Relaxed point defects in MgHf3N (Cmcm)

Each is one defect in a periodic cell, named by the atoms that it adds and removes. Nearby atoms may have rearranged, and its site needn't be the most stable one. Unless it was free, the lattice is the bulk crystal's, which may come from another functional.

Cu in place of one Mg atom (CuHf36Mg11N12), relaxed in r2SCAN:
60
Lattice="-9.7925 0 0 4.8963 5.9223 9.1859 0 23.689 18.3717" pbc="T T T"
N 0.003 0.023 0.028
N -8.158 5.898 4.587
N -4.892 5.933 4.605
N -1.627 5.899 4.586
Hf 0.004 4.408 4.796
Hf -6.511 4.469 4.884
Hf -3.272 4.468 4.885
Hf -1.619 6.232 6.892
Hf 1.627 6.232 6.891
Hf -4.891 6.255 6.912
Mg -6.523 8.837 6.907
Mg -3.261 8.837 6.908
Mg 0.004 8.833 6.869
Hf -8.169 10.391 8.897
Hf -1.615 10.391 8.898
Hf -4.893 10.33 8.986
N -1.637 5.946 9.199
N 1.646 5.946 9.199
N -6.523 11.821 9.195
N -3.261 11.821 9.195
Hf 0.003 7.391 9.459
Hf -3.283 7.419 9.551
Hf 3.292 7.42 9.552
Cu -4.893 8.964 11.484
Mg -1.614 8.957 11.484
Mg 1.623 8.958 11.484
Hf -6.507 11.468 11.484
Hf -3.276 11.468 11.484
Hf 0.003 11.548 11.484
Hf -4.892 13.276 13.497
Hf -1.633 13.303 13.514
Hf 1.641 13.303 13.515
Hf -6.529 16.329 14.053
Hf -3.255 16.328 14.053
Hf 0.005 16.316 14.052
Hf -4.891 18.099 16.056
Hf -1.619 18.076 16.076
Hf 1.627 18.076 16.076
Mg -6.523 20.682 16.06
Mg -3.261 20.682 16.06
Mg 0.004 20.678 16.099
Hf -4.892 22.239 18.102
Hf -8.151 22.251 18.101
Hf -1.633 22.251 18.101
N -4.892 17.778 18.363
Hf -3.256 19.226 18.639
Hf 3.264 19.226 18.639
Hf 0.004 19.198 18.656
Mg -4.892 20.767 20.67
Mg -1.634 20.769 20.67
Mg 1.643 20.769 20.67
Hf 0.006 23.347 20.67
Hf -6.517 23.374 20.67
Hf -3.269 23.374 20.67
Hf -1.604 25.186 22.602
Hf 1.613 25.185 22.602
Hf -4.893 25.158 22.695
N 0.003 23.712 22.939
N -3.25 23.713 22.955
N 3.259 23.712 22.955

Cu in place of one Hf atom (CuHf35Mg12N12), relaxed in r2SCAN:
60
Lattice="-9.7925 0 0 4.8963 5.9223 9.1859 0 23.689 18.3717" pbc="T T T"
Cu 0.011 3.91 4.737
Hf -6.538 4.486 4.849
Hf -3.246 4.487 4.849
Hf -4.892 6.246 6.892
Hf -1.609 6.219 6.864
Hf 1.617 6.219 6.864
Mg 0.004 8.826 6.869
Mg -6.538 8.852 6.906
Mg -3.247 8.852 6.906
Hf -8.162 10.402 8.925
Hf -4.892 10.395 8.944
Hf -1.622 10.402 8.925
N -4.892 5.923 9.175
N -1.637 5.938 9.197
N 1.646 5.938 9.197
N -6.52 11.859 9.211
N -3.265 11.86 9.21
Hf -3.265 7.383 9.465
Hf 0.004 7.397 9.452
Hf 3.273 7.383 9.465
Mg -4.892 8.936 11.5
Mg -1.621 8.93 11.481
Mg 1.629 8.93 11.481
Hf -6.55 11.505 11.504
Hf -3.235 11.505 11.504
Hf 0.004 11.55 11.484
Hf -4.892 13.169 13.535
Hf -1.588 13.363 13.498
Hf 1.596 13.364 13.498
N -3.198 11.913 13.783
N 0.004 11.86 13.777
N 3.204 11.915 13.782
N -8.163 17.781 13.794
N -4.892 17.774 13.784
N -1.621 17.781 13.794
Hf -6.529 16.318 14.044
Hf -3.255 16.318 14.043
Hf 0.004 16.315 14.067
Hf -4.892 18.035 16.089
Hf -1.648 18.117 16.089
Hf 1.656 18.117 16.089
Mg 0.004 20.704 16.068
Hf -8.138 22.227 18.079
Hf -1.646 22.227 18.079
Hf -4.892 22.268 18.153
N -4.892 17.792 18.385
Hf -3.262 19.25 18.645
Hf 3.27 19.25 18.645
Hf 0.004 19.23 18.654
Mg -4.893 20.797 20.666
Mg -1.598 20.785 20.674
Mg 1.606 20.785 20.674
Hf -6.528 23.38 20.677
Hf -3.256 23.38 20.677
Hf 0.004 23.391 20.668
Hf -1.629 25.148 22.699
Hf 1.638 25.148 22.7
Hf -4.892 25.158 22.69
Mg -1.523 26.659 25.231
Mg 1.534 26.658 25.233

Cu in place of one N atom (CuHf36Mg12N11), relaxed in r2SCAN:
60
Lattice="-9.7925 0 0 4.8963 5.9223 9.1859 0 23.689 18.3717" pbc="T T T"
N -6.499 0 0
N -3.294 0 0
Cu 0 0 0
Hf -6.543 4.448 4.838
Hf -3.249 4.448 4.838
Hf 0 4.464 4.841
Hf -4.896 6.212 6.727
Hf -1.629 6.224 6.865
Hf 1.629 6.224 6.865
Mg -6.514 8.837 6.877
Mg -3.278 8.837 6.877
Mg 0 8.812 6.896
Hf -8.145 10.377 8.905
Hf -4.896 10.394 8.902
Hf -1.648 10.377 8.905
N -6.539 11.845 9.186
N -3.253 11.845 9.186
N 0 11.845 9.186
Hf 0 7.383 9.477
Hf -3.056 7.519 9.502
Hf 3.056 7.519 9.502
Mg -4.896 8.893 11.483
Mg -1.574 8.944 11.522
Mg 1.574 8.944 11.522
Hf -6.511 11.489 11.477
Hf -3.281 11.489 11.477
Hf 0 11.562 11.47
Hf -4.896 13.301 13.498
Hf -1.656 13.311 13.49
Hf 1.656 13.311 13.49
N 0 11.848 13.711
N -3.266 11.842 13.759
N 3.266 11.842 13.759
N -8.163 17.769 13.799
N -4.896 17.763 13.847
N -1.63 17.769 13.799
Hf -6.552 16.301 14.067
Hf -3.24 16.301 14.067
Hf 0 16.31 14.059
Mg -6.47 20.668 16.036
Mg -3.322 20.668 16.036
Hf -4.896 18.05 16.088
Hf -1.615 18.122 16.081
Hf 1.615 18.122 16.081
Mg 0 20.718 16.075
Hf -7.952 22.092 18.056
Hf -1.841 22.092 18.056
Hf -4.896 22.228 18.081
Hf -3.248 19.235 18.652
Hf 0 19.217 18.656
Hf 3.248 19.235 18.652
Mg -4.896 20.799 20.662
Mg -1.618 20.774 20.681
Mg 1.618 20.774 20.681
Hf -6.525 23.387 20.692
Hf -3.268 23.387 20.692
Hf 0 23.399 20.831
Hf -4.896 25.147 22.717
Hf -1.647 25.163 22.72
Hf 1.647 25.163 22.72

One interstitial He atom (HeHf30Mg10N10), relaxed in r2SCAN with the lattice free:
51
Lattice="0 0.0013 9.1857 8.1691 -5.955 -0.0009 8.1691 5.955 0.0008" pbc="T T T"
Hf 4.911 1.408 0.229
Hf 11.462 1.408 0.229
Hf 6.556 -4.547 0.255
Hf 9.818 -4.547 0.255
Hf 8.187 1.417 0.251
Mg 4.914 -2.984 2.264
Mg 8.187 -2.957 2.279
Mg 11.46 -2.984 2.264
Hf 3.286 -0.354 2.265
Hf 6.556 -0.364 2.264
Hf 9.818 -0.364 2.264
Hf 13.088 -0.354 2.265
Mg 6.533 2.974 2.262
Mg 9.841 2.974 2.262
Hf 8.187 5.573 2.265
Hf 6.549 -4.556 4.266
Hf 9.824 -4.556 4.266
Hf 4.914 1.406 4.299
Hf 8.187 1.421 4.272
Hf 11.46 1.406 4.299
N 3.281 -0.056 4.553
N 13.092 -0.056 4.553
N 6.562 -0.037 4.556
N 9.812 -0.037 4.556
N 8.187 5.908 4.559
Hf 4.92 -1.508 4.81
Hf 11.453 -1.508 4.81
Hf 6.556 4.439 4.822
Hf 9.818 4.439 4.822
Hf 8.187 -1.497 4.861
He 8.187 -2.681 6.665
Hf 8.187 -5.711 6.855
Mg 6.257 -3.13 6.869
Mg 10.117 -3.13 6.869
Hf 3.306 0.2 6.856
Hf 13.067 0.2 6.856
Hf 6.543 0.258 6.86
Hf 9.831 0.258 6.86
Mg 4.965 2.881 6.858
Mg 8.187 2.88 6.857
Mg 11.409 2.881 6.858
Hf 4.913 -1.501 8.909
Hf 8.187 -1.499 8.885
Hf 11.46 -1.501 8.909
Hf 6.557 4.447 8.89
Hf 9.816 4.447 8.89
N 3.275 -0.048 9.164
N 6.556 -0.038 9.159
N 9.818 -0.038 9.159
N 13.098 -0.048 9.164
N 8.187 5.913 9.157

One interstitial C atom (CHf42Mg14N14), relaxed in r2SCAN with the lattice free:
71
Lattice="0 -0.0077 9.1731 11.431 5.9419 -0.0051 22.862 23.7675 -0.0205" pbc="T T T"
Hf 9.78 7.361 0.243
Hf 17.971 13.345 0.242
Hf 19.58 19.287 0.237
Hf 22.847 19.306 0.249
Hf 27.771 25.186 0.228
Hf 1.629 1.479 0.316
Hf 14.704 13.365 0.254
C 13.06 9.492 0.962
Hf 13.06 11.446 2.229
Mg 3.302 3.002 2.281
Hf 8.142 5.616 2.277
Mg 11.387 8.943 2.275
Hf 16.348 11.578 2.265
Mg 16.352 14.898 2.268
Mg 19.605 14.892 2.269
Hf 17.978 17.5 2.267
Hf 21.203 17.52 2.26
Mg 21.199 20.84 2.263
Mg 24.491 20.851 2.254
Hf 22.852 23.414 2.253
Hf 26.13 23.414 2.253
Mg 29.377 26.776 2.259
Hf 1.629 1.429 4.268
Hf 9.796 7.381 4.285
Hf 14.694 13.335 4.257
Hf 17.961 13.336 4.289
Hf 19.59 19.277 4.284
Hf 22.857 19.277 4.252
Hf 27.755 25.207 4.27
N 13.06 11.876 4.539
N 22.86 23.746 4.549
N 26.122 23.746 4.549
N 8.165 5.931 4.569
N 16.318 11.881 4.56
N 17.955 17.815 4.558
N 21.233 17.823 4.555
Hf 6.521 4.481 4.846
Hf 16.331 16.35 4.841
Hf 19.599 16.365 4.836
Hf 24.491 22.285 4.839
Hf 32.651 28.234 4.83
Hf 11.419 10.424 4.858
Hf 14.701 10.424 4.858
Mg 13.06 8.837 6.826
Hf 13.06 12.222 6.839
Mg 14.705 14.794 6.842
Hf 17.966 18.116 6.849
Mg 22.846 20.736 6.837
Hf 26.122 24.08 6.845
Mg 30.995 26.681 6.844
Mg 4.884 2.903 6.87
Hf 8.154 6.232 6.859
Hf 11.429 6.255 6.86
Mg 9.805 8.844 6.865
Hf 16.338 12.199 6.857
Mg 17.987 14.797 6.854
Hf 21.213 18.141 6.852
Hf 24.491 22.307 8.849
Hf 6.509 4.466 8.899
Hf 11.457 10.414 8.87
Hf 14.663 10.414 8.87
Hf 16.336 16.328 8.864
Hf 19.611 16.35 8.889
Hf 32.646 28.211 8.854
N 8.157 5.911 9.147
N 16.323 11.898 9.148
N 13.06 12.005 9.084
N 17.963 17.795 9.137
N 21.228 17.84 9.143
N 22.843 23.729 9.132
N 26.139 23.729 9.132

One interstitial H atom (HHf42Mg14N14), relaxed in r2SCAN with the lattice free:
71
Lattice="0 -0.0035 9.2035 11.4205 5.921 -0.0023 22.8411 23.6839 -0.0093" pbc="T T T"
N 8.158 5.935 0.012
N 13.054 11.865 0.003
N 16.331 11.87 0.01
N 17.949 17.777 0.007
N 21.197 17.791 0.008
N 22.854 23.689 0.008
N 26.094 23.689 0.008
Hf 1.633 1.475 0.245
Hf 9.796 7.396 0.281
Hf 14.692 13.313 0.27
Hf 17.959 13.319 0.281
Hf 19.568 19.24 0.279
Hf 22.836 19.234 0.268
Hf 27.731 25.159 0.274
Mg 3.273 3.02 2.318
Hf 8.167 5.626 2.312
Mg 11.413 8.941 2.316
Hf 13.054 11.573 2.32
Hf 16.311 11.551 2.305
Mg 16.318 14.861 2.307
Mg 19.583 14.861 2.31
Hf 17.94 17.468 2.307
Hf 21.217 17.472 2.303
Mg 21.209 20.782 2.305
Mg 24.474 20.783 2.302
Hf 22.835 23.389 2.303
Hf 26.114 23.389 2.303
Mg 29.365 26.703 2.305
Hf 1.633 1.457 4.33
Hf 9.791 7.388 4.34
Hf 14.69 13.32 4.338
Hf 17.952 13.315 4.335
Hf 19.575 19.236 4.333
Hf 22.838 19.241 4.336
Hf 27.736 25.151 4.333
N 8.157 5.934 4.614
N 11.423 5.927 4.611
N 13.054 11.864 4.611
N 16.321 11.859 4.606
N 17.95 17.775 4.61
N 21.207 17.78 4.604
N 26.104 23.69 4.604
Hf 6.527 4.476 4.886
Hf 11.422 10.409 4.883
Hf 14.685 10.409 4.883
Hf 16.316 16.319 4.877
Hf 19.58 16.318 4.881
Hf 24.474 22.232 4.881
Hf 32.632 28.161 4.872
Mg 4.895 2.925 6.909
Hf 8.164 6.241 6.916
Hf 11.425 6.237 6.914
Mg 9.791 8.846 6.907
Mg 13.054 8.832 6.856
Hf 13.054 12.201 6.896
Hf 16.313 12.161 6.912
Mg 14.698 14.776 6.91
Mg 17.946 14.77 6.912
Hf 17.943 18.083 6.911
Hf 21.214 18.082 6.909
Mg 22.83 20.697 6.907
Hf 26.102 24 6.907
Mg 31.002 26.612 6.907
H 13.054 9.263 8.777
Hf 6.524 4.473 8.947
Hf 11.428 10.399 8.93
Hf 14.679 10.399 8.93
Hf 16.317 16.318 8.945
Hf 19.583 16.315 8.942
Hf 24.474 22.223 8.938
Hf 32.632 28.16 8.941

One interstitial F atom (FHf42Mg14N14), relaxed in r2SCAN with the lattice free:
71
Lattice="0 0.0045 9.2166 11.4208 5.9278 0.0029 22.8417 23.7111 0.0118" pbc="T T T"
N 16.323 11.849 0.007
N 13.05 11.872 0.009
N 21.199 17.776 0.01
Hf 1.63 1.398 0.296
Hf 9.797 7.359 0.264
Hf 14.686 13.314 0.276
Hf 17.954 13.303 0.27
Hf 19.567 19.231 0.273
Hf 22.836 19.242 0.279
Hf 27.725 25.142 0.273
F 13.05 9.448 1.052
Hf 8.16 5.617 2.309
Hf 13.05 11.58 2.341
Hf 16.311 11.554 2.315
Mg 19.562 14.847 2.311
Mg 16.323 14.851 2.312
Hf 17.941 17.472 2.314
Hf 21.211 17.482 2.318
Mg 21.199 20.779 2.315
Mg 24.471 20.782 2.324
Hf 22.834 23.391 2.32
Hf 26.108 23.391 2.32
Mg 29.381 26.702 2.317
Mg 3.392 2.977 2.361
Mg 11.288 8.905 2.363
Hf 1.63 1.441 4.344
Hf 9.775 7.358 4.368
Hf 14.687 13.32 4.355
Hf 17.945 13.3 4.351
Hf 19.577 19.228 4.354
Hf 22.834 19.247 4.358
Hf 27.747 25.142 4.377
N 8.15 5.903 4.614
N 16.311 11.85 4.616
N 13.05 11.863 4.62
N 17.95 17.759 4.62
N 21.211 17.778 4.619
N 22.837 23.693 4.624
N 26.105 23.693 4.624
Hf 6.518 4.452 4.872
Hf 11.425 10.399 4.879
Hf 14.676 10.399 4.879
Hf 16.313 16.301 4.886
Hf 19.583 16.308 4.878
Hf 24.471 22.239 4.894
Hf 32.629 28.157 4.891
Mg 4.886 2.912 6.918
Hf 8.155 6.214 6.913
Hf 11.43 6.222 6.913
Mg 9.794 8.84 6.921
Mg 13.05 8.826 6.896
Hf 13.05 12.152 6.926
Hf 16.323 12.155 6.913
Mg 14.684 14.762 6.92
Mg 17.954 14.762 6.916
Hf 17.946 18.069 6.919
Hf 21.198 18.083 6.916
Mg 22.838 20.689 6.923
Hf 26.092 24.005 6.922
Mg 30.988 26.618 6.922
Hf 6.525 4.459 8.948
Hf 11.378 10.418 8.957
Hf 14.723 10.418 8.957
Hf 16.315 16.304 8.954
Hf 19.575 16.314 8.953
Hf 24.471 22.215 8.953
Hf 32.628 28.16 8.96
N 8.16 5.917 9.217
N 17.941 17.773 9.223
N 22.847 23.673 9.218
N 26.095 23.673 9.218

One interstitial B atom (BHf42Mg14N14), relaxed in r2SCAN with the lattice free:
71
Lattice="0 -0.012 9.1694 11.4392 5.9608 -0.0079 22.8784 23.8434 -0.0317" pbc="T T T"
Hf 9.796 7.399 0.241
Hf 14.725 13.444 0.25
Hf 17.995 13.41 0.241
Hf 19.594 19.37 0.234
Hf 22.864 19.405 0.242
Hf 27.793 25.281 0.217
Hf 1.636 1.403 0.3
B 13.075 9.509 0.949
Hf 13.075 11.559 2.242
Mg 3.366 3.031 2.295
Hf 8.152 5.654 2.283
Mg 11.344 8.992 2.287
Hf 16.364 11.646 2.271
Mg 16.378 14.96 2.273
Mg 19.625 14.961 2.27
Hf 17.998 17.576 2.267
Hf 21.225 17.606 2.263
Mg 21.211 20.921 2.265
Mg 24.514 20.928 2.257
Hf 22.871 23.485 2.252
Hf 26.157 23.485 2.252
Mg 29.403 26.883 2.254
Hf 1.636 1.454 4.239
Hf 9.807 7.414 4.292
Hf 14.713 13.392 4.258
Hf 17.982 13.395 4.292
Hf 19.607 19.356 4.284
Hf 22.876 19.353 4.25
Hf 27.782 25.296 4.268
N 26.143 23.84 4.539
N 0.006 -0.004 4.57
N 8.174 5.966 4.574
N 13.075 11.922 4.556
N 16.338 11.933 4.567
N 17.975 17.887 4.558
N 21.251 17.894 4.559
Hf 16.35 16.422 4.839
Hf 19.618 16.44 4.836
Hf 24.514 22.38 4.835
Hf 32.678 28.344 4.823
Hf 6.532 4.518 4.852
Hf 11.432 10.482 4.874
Hf 14.718 10.482 4.874
Hf 13.075 12.316 6.838
Mg 14.732 14.867 6.832
Hf 17.979 18.187 6.848
Hf 21.229 18.233 6.847
Mg 22.857 20.828 6.824
Hf 26.155 24.155 6.836
Mg 31.015 26.785 6.837
Mg 4.902 2.922 6.873
Hf 8.171 6.266 6.864
Hf 11.434 6.272 6.86
Mg 9.809 8.883 6.865
Mg 13.075 8.863 6.865
Hf 16.359 12.272 6.855
Mg 18.013 14.864 6.853
Hf 11.456 10.501 8.838
Hf 14.694 10.501 8.838
Hf 24.514 22.366 8.837
Hf 32.667 28.312 8.849
Hf 6.514 4.504 8.908
Hf 16.361 16.39 8.865
Hf 19.636 16.426 8.892
N 16.345 11.971 9.15
N 13.075 12.079 9.083
N 17.984 17.867 9.136
N 21.244 17.932 9.142
N 26.181 23.8 9.127
N 34.287 29.761 9.119
N 8.165 5.945 9.152
